Relaxed structures: amorphous Zr79La13Hf8 oxide

A learned potential made each cell by melting and quenching, and DFT then relaxed it at 0 K.

A cell of the glass, with its volume free (Hf3La4O66Zr27), relaxed in r2SCAN+rVV10:
100
Lattice="10.902 0 0 0 10.902 0 0 0 10.902" pbc="T T T"
O 1.653 8.142 0.003
O 2.762 5.074 0.093
O 6.551 9.915 0.058
La 10.379 3.665 0.949
O 0.53 5.854 1.03
O 4.009 9.455 0.973
O 4.133 1.242 1.052
O 9.8 8.288 1.21
O 0.748 10.168 1.283
La 7.208 8.136 1.499
O 1.656 2.976 1.584
O 8.543 5.753 1.555
O 8.656 10.766 1.694
Zr 2.399 8.889 1.833
O 3.911 3.797 1.919
Hf 5.445 2.544 1.983
O 7.506 3.237 2.007
Zr 2.413 5.136 2.231
O 3.134 7.025 2.257
O 5.9 6.235 2.442
O 10.282 1.973 2.491
Zr 10.175 6.566 2.59
Zr 10.217 9.754 2.803
O 6.362 0.978 2.981
Zr 8.354 1.484 3.183
Zr 1.408 1.68 3.176
Zr 7.163 5.009 3.269
O 0.579 4.926 3.388
O 0.659 8.133 3.354
O 6.091 8.669 3.418
O 8.842 8.188 3.612
O 3.376 9.08 3.73
O 1.219 10.634 3.673
O 3.36 1.847 3.935
O 5.754 3.581 3.867
O 9.063 5.39 3.946
Zr 4.563 7.219 3.939
O 3.566 5.261 4.031
O 9.454 0.089 4.25
La 4.997 10.723 4.532
O 0.649 2.373 4.901
O 8.875 2.495 4.885
Zr 3.975 3.529 4.975
O 6.555 6.254 5.005
Zr 10.244 4.173 5.051
Hf 7.385 8.293 5.076
Zr 1.735 9.072 5.058
O 7.213 10.261 5.48
O 3.161 7.306 5.641
O 5.323 8.466 5.637
Zr 10.227 1.139 5.94
O 2.328 4.264 6.133
O 0.148 10.156 6.082
O 10.893 5.68 6.161
O 8.563 4.718 6.398
O 0.834 7.869 6.416
O 3.099 9.93 6.392
O 5.688 1.268 6.579
O 5.074 3.971 6.563
Hf 1.902 6.142 6.717
O 8.51 8.149 6.846
O 3.222 1.844 6.993
Zr 6.696 5.163 6.956
O 10.48 3.255 7.213
Zr 7.035 0.115 7.36
Zr 4.33 8.259 7.423
Zr 10.366 8.802 7.506
O 8.964 0.853 7.585
O 0.767 1.243 7.699
Zr 1.817 3.115 7.784
O 5.72 6.791 7.766
Zr 2.455 0.049 8.028
Zr 9.859 5.282 7.961
O 6.146 9.316 8.023
Zr 5.045 2.492 8.23
O 2.87 6.999 8.332
O 6.666 3.696 8.425
O 1.118 5.099 8.406
O 8.019 5.978 8.526
O 0.887 9.697 8.721
O 3.477 3.676 8.894
O 10.64 7.227 8.934
Zr 7.313 7.854 8.855
O 3.768 9.616 8.96
Zr 10.112 2.095 9.054
O 6.286 0.888 9.195
O 8.82 9.276 9.419
O 3.474 1.208 9.478
O 9.628 4.143 9.614
O 1.015 2.739 9.847
Zr 1.677 6.371 9.962
O 10.199 0.338 10.194
O 8.492 2.162 10.474
La 7.209 4.606 10.495
O 6.661 7.013 10.484
Zr 10.831 9.26 10.526
Zr 4.71 10.687 10.5
Zr 8.166 0.219 10.62
O 5.365 3.158 10.831
Zr 3.181 2.97 10.879

A cell of the glass, with its volume free (Hf3La4O66Zr27), relaxed in r2SCAN+rVV10:
100
Lattice="10.8481 0 0 0 10.8481 0 0 0 10.8481" pbc="T T T"
O 1.243 7.889 0.044
Zr 1.867 1.264 0.127
O 2.976 3.147 0.137
O 0.028 5.179 0.119
O 5.403 4.688 0.305
O 9.662 7.597 0.424
Zr 7.656 0.819 0.631
La 4.895 9.58 0.619
O 6.349 2.397 0.718
O 8.383 4.785 0.705
Hf 10.034 3.442 0.924
O 0.699 10.431 1.102
O 4.747 7.202 1.164
Zr 3.546 4.703 1.438
O 3.227 0.351 1.464
Zr 0.389 6.691 1.55
O 0.718 2.168 1.739
Zr 6.771 4.021 1.813
O 8.63 10.459 1.983
O 6.023 0.243 2.115
O 8.657 2.304 2.23
Zr 10.239 0.667 2.414
O 1.898 5.337 2.497
O 1.755 7.847 2.596
O 3.234 3.05 2.72
Hf 2.097 9.805 2.691
O 5.127 5.226 2.833
O 10.351 4.118 2.894
O 7.139 7.826 2.948
Zr 4.562 1.392 3.049
O 4.091 9.168 3.047
O 10.27 6.87 3.322
Zr 5.173 7.352 3.291
O 5.922 2.867 3.362
O 7.805 4.752 3.534
Zr 1.332 3.476 3.576
O 0.278 10.248 3.645
O 2.808 0.46 3.97
La 7.312 10.029 4.001
O 10.588 1.817 4.119
Zr 8.437 6.725 4.214
Zr 8.842 3.036 4.352
Zr 1.697 6.952 4.481
Zr 5.631 4.501 4.816
O 3.669 6.775 4.815
O 5.322 0.593 4.866
O 8.09 1.205 4.861
O 6.312 6.454 4.89
O 2.016 9.101 4.881
O 1.183 4.984 5.052
O 5.539 8.744 5.095
Zr 1.01 0.524 5.238
O 1.726 2.423 5.281
O 8.822 8.52 5.262
Zr 3.896 9.892 5.286
O 3.967 3.716 5.428
O 7.137 3.409 5.679
O 8.919 5.794 6.045
O 0.441 7.161 6.14
O 9.666 3.353 6.274
Zr 6.729 1.493 6.485
O 2.664 0.516 6.63
Zr 5.256 7.285 6.678
O 10.681 10.614 6.708
Hf 3.097 2.661 6.8
Zr 0.051 5.029 6.762
Zr 10.136 8.643 6.77
O 5.864 5.246 6.924
O 3.769 8.962 7.093
O 4.921 1.761 7.307
Zr 7.74 4.609 7.384
O 7.663 10.818 7.386
O 1.13 3.306 7.64
O 6.705 8.123 7.587
O 7.472 2.686 8.122
O 1.295 5.859 8.315
La 9.892 1.797 8.424
O 3.525 3.793 8.432
O 1.057 8.727 8.418
Zr 2.577 10.261 8.377
O 9.583 4.877 8.513
O 4.32 6.769 8.598
O 9.318 8.213 8.629
Zr 7.459 9.463 8.918
O 7.209 5.674 9.236
Zr 2.4 7.282 9.295
O 0.854 0.176 9.45
Zr 1.82 4.172 9.45
O 3.315 0.943 9.507
La 5.174 2.546 9.548
O 3.398 9.059 9.772
O 6.357 0.068 10.041
O 0.518 2.737 10.143
Zr 9.029 6.07 10.071
Zr 10.684 9.224 10.141
O 8.975 10.392 10.064
Zr 5.53 6.501 10.159
O 6.61 8.193 10.337
O 8.993 2.105 10.604
O 2.814 5.724 10.601

A cell of the glass, with its volume free (Hf2La6O67Zr27), relaxed in r2SCAN+rVV10:
102
Lattice="11.078 0 0 0 11.078 0 0 0 11.078" pbc="T T T"
O 2.23 9.349 0.044
O 5.008 9.632 0.027
O 1.943 3.368 0.184
O 9.852 6.862 0.283
O 8.536 0.782 0.444
O 10.299 2.923 0.416
Zr 6.921 10.683 0.376
Zr 3.715 7.909 0.531
O 8.14 9.098 0.913
O 6.118 2.831 1.032
O 3.932 5.96 1.081
O 0.644 5.194 1.239
La 0.13 8.767 1.186
O 7.975 4.734 1.507
Zr 5.738 4.819 1.515
La 3.506 0.021 1.601
O 1.986 7.472 1.726
Zr 0.721 3.009 1.788
Hf 9.731 5.582 1.955
La 8.366 2.434 2.125
O 6.044 0.038 2.167
O 4.472 8.633 2.339
O 1.215 1.197 2.487
Zr 2.462 5.658 2.507
O 8.944 7.141 2.839
La 6.938 8.378 2.903
O 10.181 3.782 3.021
O 4.334 4.42 3.043
O 6.23 6.162 2.978
O 3.997 1.581 3.218
O 2.149 9.89 3.214
O 9.715 0.831 3.513
O 1.712 3.894 3.474
O 10.69 9.134 3.588
O 0.096 6.116 3.733
Zr 0.505 10.961 3.951
Zr 5.691 0.838 4.104
O 7.285 2.058 4.141
O 3.111 6.564 4.214
Zr 3.435 8.6 4.189
Zr 2.955 2.611 4.638
Zr 5.13 5.635 4.617
Hf 9.893 7.499 4.614
O 7.205 10.551 4.556
O 5.331 7.72 4.943
O 4.692 10.224 4.93
Zr 0.118 4.509 5.119
O 8.014 8.087 5.115
Zr 8.65 0.864 5.229
O 1.968 0.693 5.347
O 3.811 4.175 5.571
O 6.466 4.502 5.652
O 10.541 0.014 5.792
O 4.548 1.694 5.809
O 9.551 5.636 5.89
O 10.003 2.605 5.975
O 1.399 3.091 5.978
Zr 6.493 9.087 6.037
O 2.789 8.94 6.092
O 10.607 8.139 6.426
O 0.863 5.738 6.567
Zr 3.509 10.809 6.675
O 7.227 1.834 6.772
O 8.183 10.252 6.823
Zr 5.213 3.478 6.88
Zr 0.583 1.485 6.96
La 8.536 3.907 7.264
O 5.606 10.543 7.44
O 4.68 5.545 7.46
Zr 10.096 9.783 7.486
La 2.712 6.718 7.585
O 6.076 7.939 7.693
O 2.609 1.241 7.847
O 0.857 10.519 7.82
Zr 10.329 6.569 7.86
Zr 7.402 0.53 8.285
O 9.554 0.613 8.289
O 6.601 4.161 8.354
O 3.401 9.835 8.545
O 8.218 6.402 8.636
O 4.617 2.756 8.82
O 10.322 4.694 8.798
Zr 6.067 6.109 8.886
O 9.88 8.421 8.934
O 0.598 2.079 9.028
O 2.259 4.556 8.952
Zr 5.274 9.189 9.125
O 0.848 6.756 9.209
O 8.152 2.351 9.385
Zr 2.687 2.64 9.422
O 7.403 9.753 9.513
O 4.109 7.444 9.568
Zr 1.827 10.688 9.62
O 6.109 0.82 9.93
Zr 6.275 2.929 10.065
Zr 0.7 4.959 10.142
Zr 9.981 1.403 10.171
Zr 8.377 7.886 10.268
O 6.468 7.416 10.478
O 2.89 0.957 10.631
O 5.704 4.874 10.551
O 11.071 10.796 10.668

A cell of the glass, with its volume free (Hf3La4O66Zr27), relaxed in r2SCAN+rVV10:
100
Lattice="10.798 0 0 0 10.798 0 0 0 10.798" pbc="T T T"
Zr 2.088 7.207 0.001
O 6.009 9.656 0.239
O 3.982 7.546 0.319
Hf 5.727 3.153 0.386
O 8.515 8.708 0.539
O 8.433 5.862 0.602
O 7.822 2.515 0.711
O 4.064 4.333 0.682
O 10.66 7.174 0.694
O 1.759 2.599 0.783
O 10.321 4.115 1.275
La 7.735 0.024 1.397
O 10.205 0.314 1.494
O 2.69 0.28 1.623
O 4.655 1.841 1.703
Zr 1.578 4.247 1.846
Zr 8.239 4.176 1.891
O 2.384 6.133 1.948
O 6.064 6.901 1.977
Zr 9.131 7.468 2.02
La 4.264 9.258 1.957
O 6.242 4.133 2.11
Zr 4.543 5.473 2.394
O 1.733 8.769 2.454
Zr 0.948 10.66 2.602
O 8.296 5.98 3.25
O 6.249 9.313 3.293
O 7.211 1.203 3.432
Zr 3.685 1.783 3.442
O 3.151 3.918 3.374
O 3.973 7.369 3.445
O 8.864 9.224 3.351
O 1.552 1.652 3.551
O 10.471 7.224 3.554
O 8.733 3.541 3.718
Zr 1.909 7.214 3.754
O 0.921 5.144 3.851
Zr 6.207 7.237 4.091
O 3.679 10.614 4.192
O 5.541 5.381 4.257
O 0.026 10.539 4.506
Zr 9.698 5.279 4.624
Zr 7.451 10.385 4.614
O 5.089 2.264 4.884
Zr 7.117 2.816 4.905
Hf 10.003 8.625 5.068
O 7.777 7.7 5.339
O 1.211 8.376 5.303
Zr 2.129 4.357 5.398
Zr 0.922 1.251 5.536
O 0.193 3.417 5.475
O 2.64 6.35 5.69
O 8.03 1.363 5.836
O 2.698 2.438 5.793
O 5.038 7.885 5.789
Zr 4.01 9.825 6.001
O 6.085 10.039 5.981
O 8.503 4.328 6.147
O 10.232 6.673 6.078
O 8.774 9.755 6.287
O 2.081 10.793 6.543
O 6.246 3.12 6.935
Hf 4.362 2.478 7.002
O 3.765 4.531 7.072
O 10.606 1.523 7.226
O 1.142 4.885 7.244
Zr 4.274 6.677 7.21
Zr 1.128 7.193 7.17
Zr 7.093 8.416 7.185
Zr 10.121 3.578 7.395
O 2.947 8.489 7.361
O 4.422 0.485 7.458
O 6.292 6.227 7.525
Zr 8.736 0.621 7.686
O 0.217 8.998 7.768
Zr 7.225 4.498 8.04
O 7.168 10.357 8.307
O 8.546 2.526 8.403
O 5.386 8.397 8.453
Zr 1.845 10.119 8.506
O 9.063 5.049 8.639
O 8.313 7.888 8.724
O 2.885 6.401 8.81
O 3.376 2.733 8.881
Zr 2.303 4.403 8.911
O 0.253 6.805 9.056
O 0.32 3.661 9.23
Zr 5.401 10.39 9.241
O 1.46 0.973 9.542
O 9.577 10.659 9.464
Zr 9.949 8.646 9.718
O 6.332 4.543 9.823
O 3.467 10.28 9.865
O 5.292 1.489 10.062
O 1.237 8.96 10.169
Zr 10.191 5.415 10.28
La 6.42 7.222 10.452
La 10.362 1.864 10.554
Zr 3.149 1.359 10.71
O 1.525 5.181 10.7

A cell of the glass, with its volume free (Hf3La4O66Zr27), relaxed in r2SCAN+rVV10:
100
Lattice="10.8383 0 0 0 10.8383 0 0 0 10.8383" pbc="T T T"
O 6.275 7.873 0.168
O 3.268 7.078 0.342
O 8.128 1.411 0.524
Zr 4.467 9.045 0.561
O 5.433 2.035 0.742
Zr 9.941 8.047 0.808
O 2.432 9.673 0.766
O 2.528 1.761 0.885
O 9.885 4.045 0.911
O 8.395 9.51 0.957
Zr 9.797 0.294 1.094
Hf 0.881 3.138 1.123
O 2.326 4.731 1.076
O 5.7 5.669 1.111
O 8.412 6.405 1.211
Zr 6.688 0.485 1.758
Zr 3.895 5.971 2.032
O 4.43 10.719 2.031
O 0.124 6.855 2.051
O 0.311 1.359 2.326
Zr 4.176 2.165 2.288
O 0.066 9.498 2.28
Zr 1.884 10.779 2.337
Zr 6.652 7.257 2.367
O 4.609 7.991 2.351
Zr 9.652 5.285 2.618
O 8.555 0.44 2.94
O 0.564 3.943 3.002
O 3.813 4.023 3.036
O 6.646 9.45 3.006
O 5.899 1.743 3.301
O 8.379 7.167 3.535
O 8.42 4.107 3.611
O 5.666 6.064 3.591
O 2.485 6.384 3.588
O 2.402 9.327 3.57
O 2.914 1.239 3.7
Zr 0.915 7.881 3.681
Zr 8.332 9.551 4.218
La 9.739 2.142 4.337
La 4.548 9.755 4.301
Zr 2.031 4.574 4.379
O 10.692 6 4.445
La 6.092 4.048 4.598
O 10.046 8.626 4.722
O 0.666 0.63 5.31
O 0.76 3.218 5.513
O 3.587 3.352 5.466
Hf 9.106 6.741 5.468
O 8.849 0.103 5.631
O 1.498 8.055 5.628
O 7.254 8.387 5.557
Zr 2.354 1.603 5.688
O 7.376 5.678 5.964
O 7.974 2.786 6.054
O 2.081 5.272 6.316
O 4.618 5.926 6.311
O 3.297 0.007 6.368
O 4.356 8.462 6.483
O 5.996 0.235 6.616
La 0.091 9.756 6.72
O 9.701 5.229 6.889
Zr 2.748 7.161 6.864
Zr 6.115 7.253 6.857
Zr 7.726 0.949 7.116
O 9.497 7.822 7.15
O 5.758 3.675 7.439
Hf 3.873 4.311 7.382
Zr 0.483 3.887 7.457
Zr 7.851 4.262 7.529
O 2.273 2.696 7.591
Zr 4.578 10.191 7.846
O 1.418 8.196 8.1
O 9.8 2.837 8.168
O 6.194 8.831 8.285
O 6.754 6.055 8.418
O 0.865 5.556 8.492
O 8.497 10.545 8.515
O 3.392 6.012 8.551
Zr 10.039 6.632 8.641
O 7.459 2.287 8.709
O 1.586 0.184 8.828
O 4.362 1.1 8.988
O 8.924 5.008 9.346
O 3.92 3.64 9.449
O 3.718 9.185 9.423
Zr 2.473 1.87 9.514
Zr 5.653 2.667 9.686
Zr 1.622 9.24 9.797
Zr 7.488 9.345 9.791
O 1.311 3.571 9.898
O 8.715 7.662 9.865
Zr 2.147 5.705 10.138
Zr 9.01 2.945 10.157
O 0.515 7.219 10.317
Zr 7.134 5.966 10.437
O 7.031 3.933 10.511
O 10.629 9.761 10.565
O 10.614 1.743 10.708
O 6.032 10.395 10.793

A cell of the glass, with its volume free (Hf3La4O66Zr27), relaxed in r2SCAN+rVV10:
100
Lattice="10.8073 0 0 0 10.8073 0 0 0 10.8073" pbc="T T T"
O 7.229 4.204 0.265
Zr 10.173 10.362 0.346
O 9.871 1.686 0.528
O 1.499 2.681 0.608
Hf 9.124 4.945 0.671
O 5.405 1 0.793
O 2.244 6.429 0.882
O 4.296 3.806 1.051
Zr 3.316 1.914 1.237
O 5.065 6.449 1.231
O 3.044 10.554 1.336
O 10.573 6.362 1.365
O 9.059 9.078 1.449
O 5.774 9.215 1.555
Zr 6.05 4.71 1.888
O 7.931 6.053 1.979
O 0.171 0.122 2.166
Hf 0.198 2.344 2.182
O 9.301 3.582 2.202
Zr 1.367 6.27 2.71
Zr 5.701 0.104 2.773
O 7.672 0.692 2.929
O 2.034 1.711 2.943
Zr 5.104 7.65 2.924
O 4.42 1.573 3.04
O 6.505 3.188 3.004
O 0.99 4.246 3.01
Zr 1.961 10.224 3.038
O 1.247 8.315 3.305
O 3.362 6.689 3.397
O 4.016 9.414 3.439
La 9.099 9.818 3.593
O 6.019 5.875 3.69
Zr 8.127 2.564 3.819
Zr 8.239 6.187 4.019
O 10.336 6.237 4.043
O 7.307 8.149 3.991
O 3.703 4.074 4.086
O 10.259 2.156 4.201
Hf 3.359 2.274 4.621
O 0.243 10.209 4.73
O 2.622 0.191 4.895
Zr 0.058 4.236 4.863
O 8.673 4.338 4.879
O 5.71 10.769 4.886
Zr 4.146 5.681 5.134
O 4.98 7.787 5.201
O 1.678 5.63 5.518
Zr 4.047 9.632 5.504
O 1.596 2.797 5.561
O 7.51 2.052 5.665
La 0.628 7.922 5.667
O 8.761 7.182 5.888
Zr 0.714 0.938 5.963
O 5.585 4.609 5.995
Zr 6.985 8.4 6.115
O 8.073 10.116 6.172
O 4.373 1.849 6.402
Zr 6.225 0.889 6.812
O 10.412 4.484 6.909
O 2.76 8.698 6.893
O 10.023 1.55 7.043
O 5.411 9.569 7.08
Zr 8.507 3.089 7.246
O 3.669 5.957 7.169
O 0.142 9.654 7.237
O 6.255 7.02 7.408
O 2.167 0.679 7.483
Zr 1.632 5.11 7.572
O 7.855 4.996 7.793
Zr 5.73 4.907 7.892
Zr 9.063 6.527 7.903
O 6.501 2.955 7.99
O 0.311 6.766 7.985
Zr 9.127 10.35 8.021
O 7.806 1.027 8.078
Zr 4.48 7.873 8.193
O 8.374 8.43 8.181
Zr 3.575 2.058 8.362
O 1.707 3.22 8.398
Zr 1.612 9.913 8.629
O 5.196 0.786 8.827
O 4.214 3.859 9.091
O 9.117 3.011 9.193
O 0.141 0.43 9.341
O 2.256 5.95 9.31
O 5.05 6.318 9.461
O 3.19 8.969 9.493
O 5.69 8.934 9.595
Zr 0.209 2.596 9.707
O 3.011 1.023 10.03
O 9.091 6.513 9.993
O 8.451 10.363 10.051
La 7.223 1.897 10.193
O 0.479 8.811 10.203
O 0.02 4.602 10.307
Zr 0.613 6.713 10.344
Zr 4.514 10.284 10.47
Zr 3.742 5.404 10.638
La 7.468 8.153 10.774
